Relaxed structures from a DFT study of the aqueous cleavage of the Si-H bond of SiHF2-H by water; 3 further explicit waters

They can include metastable forms and fragments. Learned potentials proposed many of the starting structures.

The reactants' complex (2 F, 10 H, 4 O and 1 Si atoms, singlet), relaxed in B3LYP-D4 in a continuum of water:
17
pbc="F F F"
F 1.474 1.187 -2.009
Si 0.337 0.078 -1.663
F 0.259 -0.743 -3.071
H -0.946 0.765 -1.547
O -1.677 -1.724 -0.742
O 0.413 1.27 0.693
O -1.337 -0.537 1.746
O 3.118 0.998 1.189
H 0.893 -0.868 -0.701
H -1.464 -2.67 -0.791
H -2.539 -1.642 -1.179
H 0.035 2.163 0.691
H -0.242 0.702 1.176
H -2.177 -0.19 2.081
H -1.565 -1.004 0.908
H 2.146 1.111 1.08
H 3.273 1.104 2.139

The products' complex (2 F, 10 H, 4 O and 1 Si atoms, singlet), relaxed in B3LYP-D4 in a continuum of water:
17
pbc="F F F"
F -2.957 0.445 0.515
Si -1.801 1.563 0.558
F -2.08 2.333 1.944
H -1.699 0.432 -2.702
O 1.372 0.127 -1.549
O 2.117 -2.015 0.02
O -0.345 0.899 0.548
O 0.502 -1.056 1.976
H -1.982 2.497 -0.546
H 0.839 -0.129 -2.318
H 0.724 0.488 -0.907
H 3.07 -1.966 0.189
H 1.928 -1.283 -0.618
H -0.032 0.148 1.172
H 1.159 -1.464 1.351
H -1.83 -0.246 -2.382
H 1.016 -0.772 2.748

An intermediate (2 F, 10 H, 4 O and 1 Si atoms, singlet), relaxed in B3LYP-D4 in a continuum of water:
17
pbc="F F F"
F 0.573 -2.388 -3.321
Si -0.101 -1.326 -2.187
F 1.187 -1.448 -1.172
H -1.241 -2.205 -1.875
O -1.156 -0.855 1.624
O 0.604 1.174 2.364
O 0.353 2.138 -0.238
O -0.915 -0.094 -0.908
H -0.094 -0.17 -3.101
H -0.767 -1.724 1.807
H -0.516 -0.202 1.993
H 0.308 1.761 3.079
H 1.495 0.892 2.627
H 1.225 2.248 -0.648
H -0.427 0.771 -0.756
H 0.536 1.887 0.697
H -1.065 -0.46 0.015

An intermediate (2 F, 10 H, 4 O and 1 Si atoms, singlet), relaxed in B3LYP-D4 in a continuum of water:
17
pbc="F F F"
F 1.628 3.002 -1.639
Si 0.189 2.145 -1.169
F -1.253 1.242 -0.689
H -0.14 3.185 -0.165
O 1.131 0.809 -0.669
O 0.44 -3.273 -0.134
O -1.773 -0.078 1.563
O 0.574 -0.974 1.054
H -0.314 2.169 -2.563
H -0.33 -3.34 -0.722
H 2.085 0.943 -0.783
H -1.72 0.522 0.782
H 0.341 -4.01 0.492
H -0.362 -0.695 1.368
H -1.824 0.503 2.338
H 0.83 -0.27 0.341
H 0.5 -1.88 0.595
